Relaxed structures: P213 PdGa(110) on R-3m As(0001)

4 cells of PdGa(110) on 11 of As(0001), with [001] along [41-50]; the film is strained by +3.2% and −3.2% in the plane and +0.3% along its normal. The learned potential PET-MAD placed the film on the substrate, for up to three pairs of terminations. DFT then relaxed up to 6 Å on each side of the interface, with the rest of the substrate held and the rest of the film rigid, and the same atoms of each slab alone.

The interface (88 As, 64 Ga and 64 Pd atoms), relaxed in r2SCAN+rVV10:
216
Lattice="-1.8827 9.7827 0 -13.1787 -3.2609 0 0 0 40.32" pbc="T T F"
As -13.174 -3.258 6.774
As -11.291 0.003 6.774
As -7.526 0.003 6.774
As -3.761 0.003 6.774
As -13.174 3.264 6.774
As -9.409 3.264 6.774
As -5.643 3.264 6.774
As -1.878 3.264 6.774
As -11.291 6.525 6.774
As -7.526 6.525 6.774
As -3.76 6.525 6.774
As -11.292 -2.171 8.068
As -13.175 1.09 8.068
As -9.409 1.09 8.068
As -5.644 1.09 8.068
As -1.879 1.09 8.068
As -11.292 4.351 8.068
As -7.527 4.351 8.068
As -3.761 4.351 8.068
As -9.409 7.612 8.068
As -5.644 7.612 8.068
As -1.879 7.612 8.068
As -13.178 -1.087 10.366
As -9.413 -1.087 10.366
As -5.647 -1.087 10.366
As -11.295 2.174 10.366
As -7.53 2.174 10.366
As -3.765 2.174 10.366
As -13.178 5.435 10.366
As -9.413 5.435 10.366
As -5.647 5.435 10.366
As -1.882 5.435 10.366
As -3.765 8.696 10.366
As -11.296 0 11.646
As -7.531 0 11.646
As -3.765 0 11.646
As 0 0 11.646
As -13.179 3.261 11.646
As -9.413 3.261 11.646
As -5.648 3.261 11.646
As -1.883 3.261 11.646
As -11.296 6.522 11.646
As -7.531 6.522 11.646
As -3.765 6.522 11.646
As -11.296 -2.174 13.937
As -13.179 1.087 13.937
As -9.413 1.087 13.937
As -5.648 1.087 13.937
As -1.883 1.087 13.937
As -11.296 4.348 13.937
As -7.531 4.348 13.937
As -3.765 4.348 13.937
As -9.413 7.609 13.937
As -5.648 7.609 13.937
As -1.883 7.609 13.937
As -9.43 -1.097 15.193
As -5.638 -1.097 15.229
As -11.294 2.179 15.222
As -7.517 2.181 15.216
As -3.771 2.178 15.204
As -13.187 5.435 15.202
As -9.415 5.416 15.239
As -5.648 5.428 15.22
As -1.881 5.439 15.215
As -13.225 -1.074 15.274
As -3.757 8.698 15.26
As -7.624 0.054 17.291
As -3.893 0.025 17.413
As -13.189 3.208 17.386
As -9.348 3.298 17.441
As -2.004 3.327 17.45
As -14.924 6.486 17.384
As -11.34 6.472 17.441
As -7.336 6.679 17.408
As -11.253 -0.142 17.477
As -5.585 3.275 17.878
As -3.862 6.409 18.328
As -1.825 1.066 18.399
As -9.382 7.63 18.414
As -13.199 1.007 18.594
As -11.264 4.279 18.652
As -9.438 0.957 18.785
As -5.88 1.001 18.804
As -7.556 4.525 18.816
As -1.783 7.646 18.805
As -11.075 -2.165 19.048
As -5.739 7.912 19.046
As -3.828 3.251 19.842
Pd -9.317 -0.877 20.62
Pd -3.51 5.519 20.644
Pd -2.636 0.833 20.687
Pd -10.192 3.917 20.811
Ga -1.168 4.724 20.893
Ga -8.869 7.855 20.858
Ga -2.288 9.602 20.936
Ga -7.88 2.917 20.95
Pd -6.736 0.689 21.236
Pd -14.387 4.035 21.278
Pd -7.761 5.542 21.301
Pd -13.409 -0.87 21.419
Pd -6.507 8.436 21.429
Pd -13.142 6.952 21.522
Pd -12.103 2.019 21.719
Pd -5.561 3.581 21.712
Ga -12.127 4.604 22.225
Ga -5.472 6.142 22.183
Ga -11.126 -0.34 22.294
Ga -4.501 1.165 22.311
Pd -3.786 8.082 22.337
Pd -9.364 1.54 22.419
Pd -2.805 3.254 22.374
Pd -10.36 6.459 22.351
Ga -8.277 -0.689 22.955
Ga -1.735 1.004 23.049
Ga -2.661 5.912 23.014
Ga -9.224 4.261 23.062
Ga -13.61 0.61 23.45
Ga -7.007 2.174 23.441
Ga -14.592 5.489 23.425
Ga -7.983 7.071 23.385
Pd -5.925 -0.159 24.006
Pd -13.476 3.185 24.025
Pd -6.867 4.767 24.021
Ga -12.112 7.041 24.045
Ga -5.528 8.641 24.027
Pd -12.516 -1.763 24.056
Ga -11.16 2.172 24.115
Ga -4.564 3.808 24.124
Pd -10.121 -0.107 24.766
Pd -3.557 1.551 24.778
Pd -11.075 4.799 24.772
Pd -4.489 6.427 24.779
Pd -8.912 2.774 25.098
Pd -2.316 4.445 25.082
Pd -9.862 7.678 25.063
Pd -3.297 9.304 25.078
Ga -7.829 0.4 25.809
Pd -12.706 0.722 25.79
Ga -1.254 2.051 25.814
Pd -6.13 2.346 25.796
Ga -8.772 5.307 25.806
Pd -13.658 5.62 25.789
Ga -2.197 6.957 25.814
Pd -7.074 7.245 25.77
Ga -11.578 -1.514 26.401
Ga -4.988 0.116 26.401
Ga -12.519 3.377 26.401
Ga -5.929 5.008 26.401
Ga -10.37 1.407 26.841
Ga -3.781 3.037 26.841
Ga -11.312 6.298 26.841
Ga -4.722 7.928 26.841
Pd -9.253 -0.937 27.503
Pd -2.663 0.694 27.503
Ga -7.892 2.937 27.526
Pd -10.194 3.955 27.503
Ga -1.303 4.567 27.526
Pd -3.605 5.585 27.503
Ga -8.833 7.828 27.526
Ga -2.244 9.458 27.526
Pd -13.404 -0.935 28.257
Pd -6.815 0.696 28.257
Pd -14.345 3.957 28.257
Pd -7.756 5.587 28.257
Pd -12.213 1.945 28.503
Pd -5.623 3.576 28.503
Pd -13.154 6.836 28.503
Pd -6.565 8.467 28.503
Pd -9.413 1.562 29.229
Pd -2.824 3.193 29.229
Pd -10.354 6.453 29.229
Pd -3.765 8.084 29.229
Ga -11.127 -0.392 29.256
Ga -4.538 1.238 29.256
Ga -12.069 4.499 29.256
Ga -5.479 6.13 29.256
Ga -8.312 -0.69 29.887
Ga -1.723 0.94 29.887
Ga -9.254 4.201 29.887
Ga -2.664 5.831 29.887
Ga -13.679 0.603 30.302
Ga -7.09 2.234 30.302
Ga -14.62 5.494 30.302
Ga -8.031 7.125 30.302
Pd -12.547 -1.771 30.889
Pd -5.957 -0.141 30.889
Pd -13.488 3.12 30.889
Pd -6.899 4.75 30.889
Ga -11.174 2.128 30.95
Ga -4.585 3.758 30.95
Ga -12.116 7.019 30.95
Ga -5.526 8.65 30.95
Pd -10.161 -0.14 31.734
Pd -3.572 1.49 31.734
Pd -11.102 4.751 31.734
Pd -4.513 6.381 31.734
Pd -8.92 2.868 32.033
Pd -2.33 4.498 32.033
Pd -9.861 7.759 32.033
Pd -3.272 9.389 32.033
Ga -7.894 0.49 32.652
Pd -12.735 0.721 32.661
Ga -1.304 2.12 32.652
Pd -6.146 2.351 32.661
Ga -8.835 5.381 32.652
Pd -13.676 5.612 32.661
Ga -2.246 7.012 32.652
Pd -7.087 7.243 32.661
Ga -11.74 -1.555 33.342
Ga -5.15 0.076 33.342
Ga -12.681 3.337 33.342
Ga -6.092 4.967 33.342
Ga -10.569 1.819 33.612
Ga -3.98 3.45 33.612
Ga -11.51 6.711 33.612
Ga -4.921 8.341 33.612

The strained slab of P213 PdGa(110) alone (64 Ga and 64 Pd atoms), relaxed in r2SCAN+rVV10:
128
Lattice="-1.8827 9.7827 0 -13.1787 -3.2609 0 0 0 25.92" pbc="T T F"
Ga -7.798 2.989 6.504
Ga -1.209 4.619 6.504
Ga -8.74 7.88 6.504
Ga -2.151 9.511 6.504
Pd -9.155 -0.987 6.574
Pd -2.566 0.643 6.574
Pd -10.096 3.904 6.574
Pd -3.507 5.534 6.574
Pd -13.418 -0.949 7.151
Pd -6.828 0.682 7.152
Pd -14.359 3.942 7.151
Pd -7.77 5.573 7.151
Pd -12.169 1.968 7.473
Pd -5.58 3.598 7.473
Pd -13.111 6.859 7.473
Pd -6.521 8.489 7.473
Ga -11.135 -0.362 7.95
Ga -12.076 4.53 7.949
Ga -5.487 6.16 7.949
Ga -4.545 1.269 7.951
Pd -9.387 1.557 8.11
Pd -2.797 3.187 8.11
Pd -10.328 6.448 8.11
Pd -3.739 8.079 8.11
Ga -8.28 -0.646 8.808
Ga -1.691 0.984 8.808
Ga -9.222 4.245 8.808
Ga -2.633 5.876 8.807
Ga -13.625 0.597 9.178
Ga -7.036 2.228 9.178
Ga -14.566 5.488 9.178
Ga -7.977 7.119 9.178
Pd -12.519 -1.735 9.835
Pd -5.929 -0.104 9.835
Ga -11.155 2.155 9.844
Pd -13.46 3.157 9.835
Ga -4.566 3.786 9.844
Pd -6.871 4.787 9.835
Ga -12.096 7.046 9.844
Ga -5.507 8.677 9.844
Pd -10.125 -0.097 10.555
Pd -3.535 1.533 10.555
Pd -11.066 4.794 10.555
Pd -4.477 6.425 10.555
Pd -8.917 2.78 10.848
Pd -2.328 4.41 10.848
Pd -9.859 7.671 10.848
Pd -3.269 9.302 10.848
Ga -7.83 0.418 11.598
Pd -12.717 0.728 11.555
Ga -1.24 2.049 11.598
Pd -6.127 2.358 11.555
Ga -8.771 5.31 11.598
Pd -13.658 5.619 11.555
Ga -2.182 6.94 11.598
Pd -7.069 7.25 11.555
Ga -11.575 -1.512 12.178
Ga -4.986 0.119 12.178
Ga -12.517 3.379 12.178
Ga -5.927 5.01 12.178
Ga -10.368 1.409 12.618
Ga -3.779 3.039 12.618
Ga -11.31 6.3 12.618
Ga -4.72 7.931 12.618
Pd -9.251 -0.935 13.28
Pd -2.661 0.696 13.28
Ga -7.89 2.938 13.303
Pd -10.192 3.957 13.28
Ga -1.301 4.569 13.303
Pd -3.603 5.587 13.28
Ga -8.831 7.83 13.303
Ga -2.242 9.46 13.303
Pd -13.402 -0.933 14.034
Pd -6.813 0.698 14.034
Pd -14.343 3.959 14.034
Pd -7.754 5.589 14.034
Pd -12.211 1.947 14.28
Pd -5.621 3.578 14.28
Pd -13.152 6.838 14.28
Pd -6.563 8.469 14.28
Ga -11.125 -0.39 15.033
Ga -4.536 1.24 15.033
Pd -9.411 1.564 15.005
Pd -2.821 3.195 15.005
Ga -12.066 4.501 15.033
Ga -5.477 6.132 15.033
Pd -10.352 6.455 15.005
Pd -3.763 8.086 15.005
Ga -8.31 -0.688 15.664
Ga -1.721 0.942 15.664
Ga -9.252 4.203 15.664
Ga -2.662 5.833 15.664
Ga -13.677 0.605 16.079
Ga -7.088 2.236 16.079
Ga -14.618 5.496 16.079
Ga -8.029 7.127 16.079
Pd -12.545 -1.769 16.666
Pd -5.955 -0.139 16.666
Ga -11.172 2.13 16.727
Pd -13.486 3.122 16.666
Ga -4.583 3.76 16.727
Pd -6.897 4.752 16.666
Ga -12.114 7.021 16.727
Ga -5.524 8.652 16.727
Pd -10.159 -0.138 17.51
Pd -3.57 1.492 17.51
Pd -11.1 4.753 17.51
Pd -4.511 6.383 17.51
Pd -8.918 2.87 17.81
Pd -2.328 4.5 17.81
Pd -9.859 7.761 17.81
Pd -3.27 9.391 17.81
Ga -7.892 0.492 18.428
Pd -12.733 0.723 18.437
Ga -1.302 2.123 18.428
Pd -6.144 2.353 18.437
Ga -8.833 5.383 18.428
Pd -13.674 5.614 18.437
Ga -2.244 7.014 18.428
Pd -7.085 7.245 18.437
Ga -11.738 -1.553 19.119
Ga -5.148 0.078 19.119
Ga -12.679 3.339 19.119
Ga -6.09 4.969 19.119
Ga -10.567 1.821 19.388
Ga -3.978 3.452 19.388
Ga -11.508 6.713 19.388
Ga -4.919 8.343 19.388

The interface (88 As, 64 Ga and 64 Pd atoms), relaxed in r2SCAN+rVV10:
216
Lattice="-1.8827 9.7827 0 -13.1787 -3.2609 0 0 0 40.32" pbc="T T F"
As -13.174 -3.258 6.663
As -11.291 0.003 6.663
As -7.526 0.003 6.663
As -3.761 0.003 6.663
As -13.174 3.264 6.663
As -9.409 3.264 6.663
As -5.643 3.264 6.663
As -1.878 3.264 6.663
As -11.291 6.525 6.663
As -7.526 6.525 6.663
As -3.76 6.525 6.663
As -11.292 -2.171 7.956
As -13.175 1.09 7.956
As -9.409 1.09 7.956
As -5.644 1.09 7.956
As -1.879 1.09 7.956
As -11.292 4.351 7.956
As -7.527 4.351 7.956
As -3.761 4.351 7.956
As -9.409 7.612 7.956
As -5.644 7.612 7.956
As -1.879 7.612 7.956
As -13.178 -1.087 10.254
As -9.413 -1.087 10.254
As -5.647 -1.087 10.254
As -11.295 2.174 10.254
As -7.53 2.174 10.254
As -3.765 2.174 10.254
As -13.178 5.435 10.254
As -9.413 5.435 10.254
As -5.647 5.435 10.254
As -1.882 5.435 10.254
As -3.765 8.696 10.254
As -11.296 0 11.534
As -7.531 0 11.534
As -3.765 0 11.534
As 0 0 11.534
As -13.179 3.261 11.534
As -9.413 3.261 11.534
As -5.648 3.261 11.534
As -1.883 3.261 11.534
As -11.296 6.522 11.534
As -7.531 6.522 11.534
As -3.765 6.522 11.534
As -11.296 -2.174 13.826
As -13.179 1.087 13.826
As -9.413 1.087 13.826
As -5.648 1.087 13.826
As -1.883 1.087 13.826
As -11.296 4.348 13.826
As -7.531 4.348 13.826
As -3.765 4.348 13.826
As -9.413 7.609 13.826
As -5.648 7.609 13.826
As -1.883 7.609 13.826
As -13.169 -1.107 15.097
As -5.661 -1.093 15.112
As -11.3 2.177 15.124
As -7.542 2.173 15.109
As -3.767 2.195 15.107
As -13.196 5.449 15.094
As -9.417 5.443 15.108
As -5.659 5.433 15.096
As -1.886 5.423 15.138
As -3.761 8.691 15.092
As -9.404 -1.068 15.161
As -1.849 3.331 17.099
As -3.791 6.549 17.236
As -11.324 -0.14 17.323
As -7.452 -0.008 17.267
As -3.866 0.121 17.457
As -13.254 3.22 17.491
As -11.445 6.272 17.511
As -1.917 9.754 17.498
As -7.421 6.27 17.67
As -5.789 3.199 17.86
As -9.498 3.178 18.037
As -3.658 4.345 18.44
As -9.448 7.547 18.353
As -9.43 0.808 18.619
As -13.296 1.052 18.637
As -5.618 7.697 18.566
As -11.323 -2.2 18.747
As -1.929 1.206 18.65
As -2.032 7.481 18.732
As -5.615 0.984 19.062
As -11.533 4.169 19.128
As -6.765 4.693 19.684
Ga -8.659 3.247 20.422
Ga -2.158 4.704 20.527
Ga -7.795 -1.701 20.713
Ga -1.163 -0.205 20.67
Pd -8.899 0.582 21.041
Pd -2.279 2.119 21.068
Pd -3.089 7.073 21.101
Ga -11.262 1.427 21.174
Ga -4.579 3.047 21.24
Pd -9.83 5.51 21.215
Ga -5.542 7.936 21.162
Ga -12.168 6.411 21.265
Pd -4.706 0.463 21.675
Pd -12.171 3.764 21.685
Pd -5.559 5.393 21.742
Pd -11.267 -1.103 21.834
Pd -13.46 0.847 22.138
Pd -6.841 2.502 22.107
Pd -14.346 5.776 22.186
Pd -7.758 7.421 22.158
Ga -6.988 0.033 22.724
Pd -9.599 2.937 22.742
Ga -0.373 1.629 22.769
Ga -14.426 3.252 22.774
Ga -7.882 4.934 22.78
Pd -8.724 -1.979 22.949
Pd -2.146 -0.369 22.896
Pd -3.04 4.553 22.853
Ga -9.801 0.305 23.439
Ga -3.23 1.863 23.449
Ga -4.147 6.77 23.448
Ga -10.766 5.081 23.508
Ga -11.968 2.28 23.846
Ga -11.07 -2.6 23.914
Ga -4.492 -0.963 23.87
Ga -5.407 3.912 23.879
Pd -12.161 -0.261 24.543
Pd -5.577 1.356 24.495
Pd -13.091 4.599 24.528
Pd -6.497 6.243 24.528
Ga -7.879 2.336 24.558
Ga -1.286 3.955 24.582
Ga -8.804 7.221 24.604
Ga -2.226 8.836 24.598
Pd -7.977 -0.307 25.24
Pd -1.381 1.316 25.244
Pd -8.908 4.566 25.241
Pd -2.323 6.199 25.247
Pd -10.122 1.716 25.531
Pd -3.533 3.318 25.537
Pd -4.483 8.213 25.541
Pd -11.062 6.579 25.561
Pd -11.96 -2.763 26.25
Pd -5.37 -1.132 26.25
Ga -10.272 -0.812 26.281
Ga -3.683 0.819 26.281
Pd -12.901 2.128 26.25
Pd -6.312 3.759 26.25
Ga -11.214 4.08 26.281
Ga -4.624 5.71 26.281
Ga -13.115 -0.532 26.881
Ga -6.526 1.098 26.881
Ga -14.056 4.359 26.881
Ga -7.467 5.99 26.881
Ga -7.733 -1.822 27.321
Ga -1.144 -0.192 27.321
Ga -8.674 3.069 27.321
Ga -2.085 4.699 27.321
Pd -8.851 0.521 27.983
Ga -11.153 1.539 28.006
Pd -2.261 2.151 27.983
Ga -4.563 3.17 28.006
Pd -9.792 5.412 27.983
Ga -12.094 6.431 28.006
Pd -3.203 7.043 27.983
Ga -5.505 8.061 28.006
Pd -11.275 -1.105 28.698
Pd -4.685 0.525 28.698
Pd -12.216 3.786 28.698
Pd -5.627 5.417 28.698
Pd -13.42 0.899 28.991
Pd -6.831 2.53 28.991
Pd -14.362 5.79 28.991
Pd -7.772 7.421 28.991
Pd -8.674 -1.965 29.691
Pd -2.085 -0.334 29.691
Ga -6.97 -0.009 29.735
Ga -0.381 1.621 29.735
Pd -9.616 2.927 29.691
Pd -3.026 4.557 29.691
Ga -7.912 4.882 29.735
Ga -1.322 6.513 29.735
Ga -9.785 0.279 30.351
Ga -3.196 1.91 30.351
Ga -10.726 5.171 30.351
Ga -4.137 6.801 30.351
Ga -11.016 -2.637 30.757
Ga -4.427 -1.007 30.757
Ga -11.958 2.254 30.757
Ga -5.368 3.884 30.757
Pd -12.143 -0.275 31.343
Pd -5.553 1.356 31.343
Pd -13.084 4.617 31.343
Pd -6.495 6.247 31.343
Ga -7.89 2.369 31.516
Ga -1.3 3.999 31.516
Ga -8.831 7.26 31.516
Ga -2.242 8.891 31.516
Pd -7.971 -0.284 32.159
Pd -1.381 1.346 32.159
Pd -8.912 4.607 32.159
Pd -2.323 6.237 32.159
Pd -10.135 1.676 32.404
Pd -3.546 3.306 32.404
Pd -11.077 6.567 32.404
Pd -4.487 8.198 32.404
Pd -11.967 -2.749 33.064
Pd -5.378 -1.118 33.064
Ga -10.206 -0.866 33.071
Ga -3.617 0.765 33.071
Pd -12.908 2.143 33.064
Pd -6.319 3.773 33.064
Ga -11.148 4.026 33.071
Ga -4.558 5.656 33.071
Ga -13.102 -0.475 33.702
Ga -6.513 1.156 33.702
Ga -14.043 4.417 33.702
Ga -7.454 6.047 33.702

The strained slab of P213 PdGa(110) alone (64 Ga and 64 Pd atoms), relaxed in r2SCAN+rVV10:
128
Lattice="-1.8827 9.7827 0 -13.1787 -3.2609 0 0 0 26.88" pbc="T T F"
Ga -7.987 -1.774 6.862
Ga -1.399 -0.143 6.862
Ga -8.928 3.118 6.862
Ga -2.339 4.748 6.862
Ga -11.287 1.408 7.428
Ga -4.698 3.039 7.427
Ga -12.229 6.3 7.427
Ga -5.64 7.93 7.427
Pd -8.915 0.563 7.459
Pd -2.326 2.193 7.459
Pd -9.856 5.454 7.459
Pd -3.267 7.084 7.458
Pd -11.242 -1.145 8.153
Pd -4.653 0.485 8.153
Pd -12.184 3.746 8.152
Pd -5.595 5.376 8.153
Pd -13.5 0.874 8.392
Pd -6.911 2.504 8.393
Pd -14.442 5.765 8.392
Pd -7.853 7.396 8.392
Ga -6.965 0.007 9.02
Ga -0.376 1.637 9.02
Ga -7.906 4.898 9.02
Ga -1.317 6.529 9.02
Pd -8.729 -1.978 9.259
Pd -2.14 -0.348 9.26
Pd -9.67 2.913 9.259
Pd -3.081 4.544 9.259
Ga -9.844 0.269 9.779
Ga -3.255 1.899 9.779
Ga -10.786 5.16 9.779
Ga -4.196 6.791 9.779
Ga -11.094 -2.666 10.18
Ga -4.504 -1.036 10.18
Ga -12.035 2.225 10.18
Ga -5.445 3.856 10.18
Pd -12.182 -0.303 10.847
Pd -5.593 1.328 10.847
Pd -13.123 4.589 10.847
Pd -6.534 6.219 10.847
Ga -7.885 2.31 10.891
Ga -1.296 3.941 10.891
Ga -8.826 7.201 10.891
Ga -2.237 8.832 10.891
Pd -7.997 -0.328 11.567
Pd -1.407 1.303 11.567
Pd -8.938 4.564 11.567
Pd -2.349 6.194 11.567
Pd -10.153 1.667 11.898
Pd -3.564 3.298 11.897
Pd -11.095 6.559 11.897
Pd -4.505 8.189 11.898
Pd -11.986 -2.797 12.568
Pd -5.396 -1.167 12.568
Ga -10.299 -0.846 12.598
Ga -3.709 0.785 12.598
Pd -12.927 2.094 12.568
Pd -6.338 3.725 12.568
Ga -11.24 4.045 12.598
Ga -4.651 5.676 12.598
Ga -13.142 -0.566 13.198
Ga -6.552 1.064 13.198
Ga -14.083 4.325 13.198
Ga -7.494 5.956 13.198
Ga -7.759 -1.856 13.638
Ga -1.17 -0.226 13.638
Ga -8.701 3.035 13.638
Ga -2.111 4.665 13.638
Pd -8.877 0.487 14.3
Ga -11.179 1.505 14.323
Pd -2.288 2.117 14.3
Ga -4.59 3.136 14.323
Pd -9.818 5.378 14.3
Ga -12.12 6.396 14.323
Pd -3.229 7.009 14.3
Ga -5.531 8.027 14.323
Pd -11.301 -1.139 15.015
Pd -4.712 0.491 15.015
Pd -12.242 3.752 15.015
Pd -5.653 5.383 15.015
Pd -13.447 0.865 15.308
Pd -6.857 2.495 15.308
Pd -14.388 5.756 15.308
Pd -7.799 7.387 15.308
Pd -8.701 -1.999 16.008
Pd -2.111 -0.368 16.008
Pd -9.642 2.893 16.008
Pd -3.053 4.523 16.008
Ga -6.997 -0.043 16.052
Ga -0.407 1.587 16.052
Ga -7.938 4.848 16.052
Ga -1.349 6.479 16.052
Ga -9.811 0.245 16.668
Ga -3.222 1.876 16.668
Ga -10.753 5.136 16.668
Ga -4.163 6.767 16.668
Ga -11.043 -2.671 17.074
Ga -4.453 -1.041 17.074
Ga -11.984 2.22 17.074
Ga -5.394 3.85 17.074
Pd -12.169 -0.309 17.66
Pd -5.58 1.322 17.66
Pd -13.11 4.582 17.66
Pd -6.521 6.213 17.66
Ga -7.916 2.335 17.833
Ga -1.327 3.965 17.833
Ga -8.857 7.226 17.833
Ga -2.268 8.857 17.833
Pd -7.997 -0.318 18.476
Pd -1.408 1.312 18.476
Pd -8.938 4.573 18.476
Pd -2.349 6.203 18.476
Pd -10.162 1.642 18.721
Pd -3.572 3.272 18.721
Pd -11.103 6.533 18.721
Pd -4.513 8.164 18.721
Pd -11.993 -2.783 19.381
Pd -5.404 -1.152 19.381
Ga -10.233 -0.9 19.388
Ga -3.643 0.731 19.388
Pd -12.935 2.109 19.381
Pd -6.345 3.739 19.381
Ga -11.174 3.992 19.388
Ga -4.585 5.622 19.388
Ga -13.128 -0.509 20.019
Ga -6.539 1.122 20.019
Ga -14.07 4.383 20.019
Ga -7.48 6.013 20.019

The interface (88 As, 64 Ga and 64 Pd atoms), relaxed in r2SCAN+rVV10:
216
Lattice="-1.8827 9.7827 0 -13.1787 -3.2609 0 0 0 40.32" pbc="T T F"
As -13.174 -3.258 6.782
As -11.291 0.003 6.782
As -7.526 0.003 6.782
As -3.761 0.003 6.782
As -13.174 3.264 6.782
As -9.409 3.264 6.782
As -5.643 3.264 6.782
As -1.878 3.264 6.782
As -11.291 6.525 6.782
As -7.526 6.525 6.782
As -3.76 6.525 6.782
As -11.292 -2.171 8.076
As -13.175 1.09 8.076
As -9.409 1.09 8.076
As -5.644 1.09 8.076
As -1.879 1.09 8.076
As -11.292 4.351 8.076
As -7.527 4.351 8.076
As -3.761 4.351 8.076
As -9.409 7.612 8.076
As -5.644 7.612 8.076
As -1.879 7.612 8.076
As -13.178 -1.087 10.374
As -9.413 -1.087 10.374
As -5.647 -1.087 10.374
As -11.295 2.174 10.374
As -7.53 2.174 10.374
As -3.765 2.174 10.374
As -13.178 5.435 10.374
As -9.413 5.435 10.374
As -5.647 5.435 10.374
As -1.882 5.435 10.374
As -3.765 8.696 10.374
As -11.296 0 11.654
As -7.531 0 11.654
As -3.765 0 11.654
As 0 0 11.654
As -13.179 3.261 11.654
As -9.413 3.261 11.654
As -5.648 3.261 11.654
As -1.883 3.261 11.654
As -11.296 6.522 11.654
As -7.531 6.522 11.654
As -3.765 6.522 11.654
As -11.296 -2.174 13.945
As -13.179 1.087 13.945
As -9.413 1.087 13.945
As -5.648 1.087 13.945
As -1.883 1.087 13.945
As -11.296 4.348 13.945
As -7.531 4.348 13.945
As -3.765 4.348 13.945
As -9.413 7.609 13.945
As -5.648 7.609 13.945
As -1.883 7.609 13.945
As -13.177 -1.068 15.243
As -9.417 -1.089 15.22
As -5.645 -1.065 15.24
As -11.298 2.174 15.224
As -7.539 2.17 15.233
As -13.17 5.433 15.247
As -9.421 5.438 15.213
As -5.646 5.436 15.216
As -1.901 5.442 15.219
As -3.764 8.708 15.204
As -3.748 2.183 15.279
As -0.025 0.046 17.326
As -1.999 3.203 17.304
As -3.779 -0.074 17.423
As -5.655 3.232 17.402
As -13.129 3.277 17.404
As -3.888 6.441 17.392
As -11.353 0.064 17.499
As -7.52 6.591 17.47
As -7.497 0.045 17.58
As -11.258 6.517 17.587
As -9.489 3.238 17.657
As -1.939 7.586 18.433
As -11.329 -2.155 18.644
As -1.898 1.097 18.679
As -3.808 4.31 18.698
As -13.262 1.045 18.788
As -5.551 1.112 18.776
As -7.541 4.394 18.768
As -11.453 4.394 18.943
As -9.302 7.621 18.927
As -5.701 7.57 18.892
As -9.319 1.12 18.974
Ga -0.812 2.572 20.712
Ga -7.579 1.891 20.816
Ga -8.39 5.892 20.792
Ga -1.716 7.883 20.865
Ga -5.356 -1.174 21.013
Ga -5.901 3.902 21.032
Ga -11.686 -2.797 21.102
Ga -12.599 2.044 21.111
Pd -12.444 4.637 21.393
Pd -5.087 1.38 21.493
Ga -2.752 0.436 21.579
Ga -3.615 5.375 21.635
Pd -5.956 6.375 21.583
Ga -9.322 -1.196 21.684
Pd -11.662 -0.265 21.806
Ga -10.198 3.69 21.851
Pd -2.659 3.099 22.351
Pd -10.213 6.342 22.45
Pd -3.622 8.015 22.389
Pd -9.284 1.43 22.523
Pd -1.41 5.985 22.6
Pd -7.145 -0.529 22.663
Pd -0.524 0.979 22.686
Pd -7.98 4.282 22.76
Pd -4.334 -0.978 23.361
Ga -13.597 0.325 23.445
Ga -7.911 6.865 23.427
Pd -10.908 -2.658 23.472
Ga -6.92 1.916 23.482
Pd -11.837 2.252 23.481
Pd -5.214 3.882 23.453
Ga -14.515 5.203 23.528
Ga -4.118 1.629 23.956
Ga -11.684 4.897 24.006
Ga -5.084 6.581 24.017
Ga -10.704 0.02 24.109
Ga -8.545 -1.943 24.487
Ga -1.987 -0.338 24.49
Ga -9.473 2.931 24.543
Ga -2.892 4.566 24.462
Ga -6.053 -0.4 25.149
Pd -1.802 2.206 25.119
Pd -9.304 5.474 25.136
Pd -2.744 7.072 25.141
Ga -12.674 -2.035 25.182
Pd -8.349 0.572 25.171
Ga -13.613 2.859 25.169
Ga -6.995 4.497 25.196
Pd -12.566 0.616 25.88
Pd -5.943 2.247 25.879
Pd -13.487 5.505 25.892
Pd -6.903 7.154 25.866
Pd -10.412 -1.397 26.141
Pd -3.823 0.234 26.141
Pd -11.353 3.495 26.141
Pd -4.764 5.125 26.141
Pd -7.633 -1.813 26.87
Pd -1.044 -0.183 26.87
Ga -10.262 1.127 26.901
Ga -3.672 2.757 26.901
Pd -8.574 3.078 26.87
Pd -1.985 4.708 26.87
Ga -11.203 6.018 26.901
Ga -4.614 7.649 26.901
Ga -7.419 0.847 27.501
Ga -0.83 2.478 27.501
Ga -8.36 5.739 27.501
Ga -1.771 7.369 27.501
Ga -11.86 -2.754 27.941
Ga -5.27 -1.123 27.941
Ga -12.801 2.137 27.941
Ga -6.212 3.768 27.941
Ga -9.381 -1.224 28.626
Pd -11.683 -0.206 28.603
Ga -2.792 0.406 28.626
Pd -5.094 1.425 28.603
Ga -10.323 3.667 28.626
Pd -12.625 4.686 28.603
Ga -3.733 5.298 28.626
Pd -6.035 6.316 28.603
Pd -9.264 1.398 29.305
Pd -2.674 3.029 29.305
Pd -10.205 6.289 29.305
Pd -3.616 7.92 29.305
Pd -7.104 -0.568 29.612
Pd -0.515 1.062 29.612
Pd -8.046 4.323 29.612
Pd -1.456 5.954 29.612
Pd -10.932 -2.582 30.314
Pd -4.343 -0.951 30.314
Pd -11.874 2.309 30.314
Pd -5.284 3.94 30.314
Ga -13.574 0.336 30.361
Ga -6.984 1.966 30.361
Ga -14.515 5.227 30.361
Ga -7.926 6.857 30.361
Ga -10.747 0.039 30.953
Ga -4.157 1.67 30.953
Ga -11.688 4.931 30.953
Ga -5.099 6.561 30.953
Ga -8.572 -1.898 31.293
Ga -1.983 -0.268 31.293
Ga -9.514 2.993 31.293
Ga -2.924 4.624 31.293
Pd -8.378 0.583 31.99
Pd -1.789 2.214 31.99
Pd -9.319 5.475 31.99
Pd -2.73 7.105 31.99
Ga -12.659 -1.971 32.325
Ga -6.069 -0.341 32.325
Ga -13.6 2.92 32.325
Ga -7.011 4.551 32.325
Pd -12.559 0.609 32.712
Pd -5.97 2.24 32.712
Pd -13.501 5.501 32.712
Pd -6.911 7.131 32.712
Pd -10.363 -1.369 33.013
Pd -3.773 0.261 33.013
Pd -11.304 3.522 33.013
Pd -4.715 5.153 33.013
Pd -8.578 2.99 33.527
Pd -1.988 4.621 33.527
Pd -9.519 7.882 33.527
Pd -2.93 9.512 33.527
Ga -10.3 1.161 33.61
Ga -3.711 2.791 33.61
Ga -11.241 6.052 33.61
Ga -4.652 7.682 33.61
